Relaxed structures: Fm-3m MgS(100) on Pnma Ca2GeO4(100)

8 cells of MgS(100) on 3 of Ca2GeO4(100), with [001] along [001]; the film is strained by +1.1% and −2.0% in the plane and +0.5% along its normal. The learned potential PET-MAD placed the film on the substrate, for up to three pairs of terminations. DFT then relaxed up to 6 Å on each side of the interface, with the rest of the substrate held and the rest of the film rigid, and the same atoms of each slab alone.

The interface (48 Ca, 24 Ge, 56 Mg, 96 O and 56 S atoms), relaxed in r2SCAN+rVV10:
280
Lattice="5.2371 0 0 0 20.3076 0 0 0 53.76" pbc="T T F"
Ca 2.791 1.692 7.072
Ca 2.791 8.462 7.072
Ca 2.791 15.231 7.072
O 3.718 3.599 7.453
O 3.717 6.556 7.457
O 3.718 10.368 7.453
O 3.717 13.325 7.457
O 3.718 17.137 7.453
O 3.717 20.094 7.457
Ge 3.054 5.076 8.162
Ge 3.054 11.845 8.162
Ge 3.054 18.615 8.162
O 1.338 5.077 8.361
O 1.338 11.846 8.361
O 1.338 18.615 8.361
O 1.485 1.69 8.765
O 1.485 8.459 8.765
O 1.485 15.229 8.765
Ca 0.047 3.426 9.265
Ca 0.047 6.723 9.269
Ca 0.047 10.196 9.265
Ca 0.047 13.492 9.269
Ca 0.047 16.965 9.265
Ca 0.047 20.261 9.269
O 3.817 5.074 9.79
O 3.817 11.843 9.79
O 3.817 18.612 9.79
O 4.006 1.692 10.277
O 4.006 8.461 10.277
O 4.006 15.23 10.277
Ge 2.271 1.691 10.395
Ge 2.271 8.46 10.395
Ge 2.271 15.229 10.395
O 1.504 0.299 11.146
O 1.502 3.083 11.145
O 1.504 7.068 11.146
O 1.502 9.852 11.145
O 1.504 13.837 11.146
O 1.502 16.621 11.145
Ca 2.599 5.076 11.729
Ca 2.599 11.845 11.729
Ca 2.599 18.614 11.729
Ca 5.195 1.692 12.41
Ca 5.195 8.461 12.41
Ca 5.195 15.231 12.41
O 4.105 3.677 13.051
O 4.105 6.477 13.051
O 4.105 10.446 13.051
O 4.105 13.246 13.051
O 4.105 17.215 13.051
O 4.105 20.015 13.051
Ge 4.877 5.077 13.821
Ge 4.877 11.846 13.821
Ge 4.877 18.615 13.821
O 1.386 5.077 13.86
O 1.386 11.846 13.86
O 1.386 18.615 13.86
O 1.111 1.692 14.387
O 1.111 8.461 14.387
O 1.111 15.231 14.387
Ca 2.619 0 14.915
Ca 2.619 3.385 14.915
Ca 2.619 6.769 14.915
Ca 2.619 10.154 14.915
Ca 2.619 13.538 14.915
Ca 2.619 16.923 14.915
O 4.126 5.077 15.443
O 4.126 11.846 15.443
O 4.126 18.615 15.443
Ge 0.36 1.692 16.009
O 3.851 1.692 15.97
Ge 0.36 8.461 16.009
O 3.851 8.461 15.97
Ge 0.36 15.231 16.009
O 3.851 15.231 15.97
O 1.132 0.292 16.779
O 1.132 3.092 16.779
O 1.132 7.061 16.779
O 1.132 9.861 16.779
O 1.132 13.831 16.779
O 1.132 16.631 16.779
Ca 0.042 5.077 17.421
Ca 0.042 11.846 17.421
Ca 0.042 18.615 17.421
Ca 2.66 1.692 18.087
Ca 2.66 8.461 18.087
Ca 2.66 15.231 18.087
O 3.75 3.677 18.728
O 3.75 6.477 18.728
O 3.75 10.446 18.728
O 3.75 13.246 18.728
O 3.75 17.215 18.728
O 3.75 20.015 18.728
O 1.232 5.077 19.538
Ge 2.979 5.077 19.498
O 1.232 11.846 19.538
Ge 2.979 11.846 19.498
O 1.232 18.615 19.538
Ge 2.979 18.615 19.498
O 1.508 1.692 20.064
O 1.508 8.461 20.064
O 1.508 15.231 20.064
Ca 0 0 20.592
Ca 0 3.385 20.592
Ca 0 6.769 20.592
Ca 0 10.154 20.592
Ca 0 13.538 20.592
Ca 0 16.923 20.592
O 3.729 5.077 21.12
O 3.729 11.846 21.12
O 3.729 18.615 21.12
O 4.005 1.692 21.647
O 4.005 8.461 21.647
O 4.005 15.231 21.647
Ge 2.258 1.692 21.686
Ge 2.258 8.461 21.686
Ge 2.258 15.231 21.686
O 1.487 0.292 22.456
O 1.487 3.092 22.456
O 1.487 7.061 22.456
O 1.487 9.861 22.456
O 1.487 13.831 22.456
O 1.487 16.631 22.456
Ca 2.577 5.077 23.098
Ca 2.577 11.846 23.098
Ca 2.577 18.615 23.098
Ca 5.171 8.462 23.72
Ca 5.232 1.701 23.799
Ca 5.232 15.223 23.799
O 4.131 6.449 24.331
O 4.131 10.475 24.33
O 4.102 3.67 24.401
O 4.102 13.255 24.401
O 4.131 17.21 24.352
O 4.132 20.02 24.351
Ge 4.891 5.066 25.118
Ge 4.891 11.858 25.117
Ge 4.884 18.615 25.111
O 1.386 18.615 25.197
O 1.389 5.064 25.256
O 1.389 11.86 25.254
O 1.198 8.461 25.595
O 1.191 1.832 25.786
O 1.19 15.093 25.788
Ca 2.655 0.063 26.23
Ca 2.64 6.793 26.17
Ca 2.639 10.131 26.169
Ca 2.655 16.861 26.234
Ca 2.707 3.373 26.346
Ca 2.706 13.551 26.345
O 4.128 5.131 26.748
O 4.127 11.793 26.747
O 4.058 18.616 26.704
O 3.898 8.463 26.929
Ge 0.352 8.462 27.148
O 3.959 1.721 27.228
O 3.958 15.201 27.231
Ge 0.441 1.7 27.412
Ge 0.44 15.223 27.415
O 1.096 0.173 27.936
O 1.095 16.75 27.939
O 1.095 7.135 28.059
O 1.094 9.791 28.057
O 1.147 3.113 28.317
O 1.147 13.808 28.318
Ca 0.1 18.617 28.437
Ca 0.143 5.139 28.52
Ca 0.139 11.785 28.521
Mg 1.479 8.464 29.726
Mg 1.514 3.156 30.394
Mg 1.516 13.759 30.393
S 3.976 8.456 30.538
S 4.036 3.445 30.753
S 4.036 13.465 30.752
S 1.344 5.811 30.927
S 1.346 11.099 30.925
S 4.074 18.609 30.937
S 1.415 0.753 31.051
S 1.416 16.158 31.053
Mg 4.033 0.915 31.153
Mg 4.034 15.997 31.153
Mg 3.851 6.049 31.278
Mg 3.853 10.861 31.278
Mg 1.551 18.609 31.359
S 4.024 0.844 33.632
Mg 1.403 0.918 33.633
S 1.4 3.399 33.625
Mg 4.023 3.401 33.567
Mg 1.355 5.932 33.571
S 1.384 8.455 33.632
Mg 1.356 10.979 33.571
S 1.401 13.511 33.624
Mg 4.024 13.509 33.568
Mg 1.404 15.992 33.633
S 4.024 16.066 33.632
S 3.989 5.934 33.666
Mg 4.007 8.455 33.66
S 3.99 10.977 33.666
S 1.425 18.609 33.738
Mg 4.061 18.609 33.678
S 1.395 0.84 36.245
Mg 4.013 0.84 36.245
Mg 1.395 3.378 36.245
S 4.013 3.378 36.245
S 1.395 5.917 36.245
Mg 4.013 5.917 36.245
Mg 1.395 8.455 36.245
S 4.013 8.455 36.245
S 1.395 10.994 36.245
Mg 4.013 10.994 36.245
Mg 1.395 13.532 36.245
S 4.013 13.532 36.245
S 1.395 16.07 36.245
Mg 4.013 16.07 36.245
Mg 1.395 18.609 36.245
S 4.013 18.609 36.245
Mg 1.395 0.84 38.848
S 4.013 0.84 38.848
S 1.395 3.378 38.848
Mg 4.013 3.378 38.848
Mg 1.395 5.917 38.848
S 4.013 5.917 38.848
S 1.395 8.455 38.848
Mg 4.013 8.455 38.848
Mg 1.395 10.994 38.848
S 4.013 10.994 38.848
S 1.395 13.532 38.848
Mg 4.013 13.532 38.848
Mg 1.395 16.07 38.848
S 4.013 16.07 38.848
S 1.395 18.609 38.848
Mg 4.013 18.609 38.848
S 1.395 0.84 41.451
Mg 4.013 0.84 41.451
Mg 1.395 3.378 41.451
S 4.013 3.378 41.451
S 1.395 5.917 41.451
Mg 4.013 5.917 41.451
Mg 1.395 8.455 41.451
S 4.013 8.455 41.451
S 1.395 10.994 41.451
Mg 4.013 10.994 41.451
Mg 1.395 13.532 41.451
S 4.013 13.532 41.451
S 1.395 16.07 41.451
Mg 4.013 16.07 41.451
Mg 1.395 18.609 41.451
S 4.013 18.609 41.451
S 4.013 0.838 44.022
S 1.395 3.376 44.022
S 4.013 5.914 44.022
S 1.395 8.453 44.022
S 4.013 10.991 44.022
S 1.395 13.53 44.022
S 4.013 16.068 44.022
S 1.395 18.607 44.022
Mg 1.397 0.838 44.103
Mg 4.015 3.377 44.103
Mg 1.397 5.915 44.103
Mg 4.015 8.454 44.103
Mg 1.397 10.992 44.103
Mg 4.015 13.531 44.103
Mg 1.397 16.069 44.103
Mg 4.015 18.608 44.103
Mg 4.013 0.838 46.535
Mg 1.394 3.377 46.535
Mg 4.013 5.915 46.535
Mg 1.394 8.454 46.535
Mg 4.013 10.992 46.535
Mg 1.394 13.53 46.535
Mg 4.013 16.069 46.535
Mg 1.394 18.607 46.535
S 1.395 0.837 46.721
S 4.013 3.376 46.721
S 1.395 5.914 46.721
S 4.013 8.452 46.721
S 1.395 10.991 46.721
S 4.013 13.529 46.721
S 1.395 16.068 46.721
S 4.013 18.606 46.721

The strained slab of Fm-3m MgS(100) alone (56 Mg and 56 S atoms), relaxed in r2SCAN+rVV10:
112
Lattice="5.2371 0 0 0 20.3076 0 0 0 28.8" pbc="T T F"
S 1.394 0.836 6.513
S 4.013 3.375 6.513
S 1.395 5.913 6.513
S 4.013 8.451 6.513
S 1.395 10.99 6.513
S 4.013 13.528 6.513
S 1.395 16.067 6.513
S 4.013 18.605 6.513
Mg 4.011 0.836 6.704
Mg 1.394 3.375 6.704
Mg 4.012 5.913 6.704
Mg 1.394 8.452 6.704
Mg 4.013 10.99 6.704
Mg 1.394 13.528 6.704
Mg 4.013 16.067 6.704
Mg 1.394 18.605 6.704
Mg 1.394 0.838 9.147
Mg 4.013 3.376 9.147
Mg 1.394 5.914 9.147
Mg 4.013 8.453 9.147
Mg 1.395 10.991 9.147
Mg 4.013 13.53 9.147
Mg 1.395 16.068 9.147
Mg 4.013 18.607 9.147
S 4.013 0.838 9.212
S 1.394 3.376 9.212
S 4.013 5.914 9.212
S 1.395 8.453 9.212
S 4.013 10.991 9.212
S 1.395 13.53 9.212
S 4.013 16.068 9.212
S 1.394 18.607 9.212
S 1.394 0.841 11.797
Mg 4.013 0.841 11.797
Mg 1.394 3.379 11.797
S 4.013 3.379 11.797
S 1.394 5.918 11.797
Mg 4.013 5.918 11.797
Mg 1.394 8.456 11.797
S 4.013 8.456 11.797
S 1.394 10.995 11.797
Mg 4.013 10.995 11.797
Mg 1.394 13.533 11.797
S 4.013 13.533 11.797
S 1.394 16.072 11.797
Mg 4.013 16.072 11.797
Mg 1.394 18.61 11.797
S 4.013 18.61 11.797
Mg 1.394 0.841 14.401
S 4.013 0.841 14.401
S 1.394 3.379 14.401
Mg 4.013 3.379 14.401
Mg 1.394 5.918 14.401
S 4.013 5.918 14.401
S 1.394 8.456 14.401
Mg 4.013 8.456 14.401
Mg 1.394 10.995 14.401
S 4.013 10.995 14.401
S 1.394 13.533 14.401
Mg 4.013 13.533 14.401
Mg 1.394 16.072 14.401
S 4.013 16.072 14.401
S 1.394 18.61 14.401
Mg 4.013 18.61 14.401
S 1.394 0.841 17.004
Mg 4.013 0.841 17.004
Mg 1.394 3.379 17.004
S 4.013 3.379 17.004
S 1.394 5.918 17.004
Mg 4.013 5.918 17.004
Mg 1.394 8.456 17.004
S 4.013 8.456 17.004
S 1.394 10.995 17.004
Mg 4.013 10.995 17.004
Mg 1.394 13.533 17.004
S 4.013 13.533 17.004
S 1.394 16.072 17.004
Mg 4.013 16.072 17.004
Mg 1.394 18.61 17.004
S 4.013 18.61 17.004
S 4.013 0.839 19.575
S 1.394 3.377 19.575
S 4.013 5.916 19.575
S 1.394 8.454 19.575
S 4.013 10.992 19.575
S 1.394 13.531 19.575
S 4.013 16.069 19.575
S 1.394 18.608 19.575
Mg 1.396 0.839 19.656
Mg 4.014 3.378 19.656
Mg 1.396 5.916 19.656
Mg 4.014 8.455 19.656
Mg 1.396 10.993 19.656
Mg 4.014 13.532 19.656
Mg 1.396 16.07 19.656
Mg 4.014 18.609 19.656
Mg 4.012 0.839 22.088
Mg 1.393 3.378 22.088
Mg 4.012 5.916 22.088
Mg 1.393 8.455 22.088
Mg 4.012 10.993 22.088
Mg 1.393 13.532 22.088
Mg 4.012 16.07 22.088
Mg 1.393 18.608 22.088
S 1.394 0.838 22.274
S 4.013 3.377 22.274
S 1.394 5.915 22.274
S 4.013 8.454 22.274
S 1.394 10.992 22.274
S 4.013 13.53 22.274
S 1.394 16.069 22.274
S 4.013 18.607 22.274
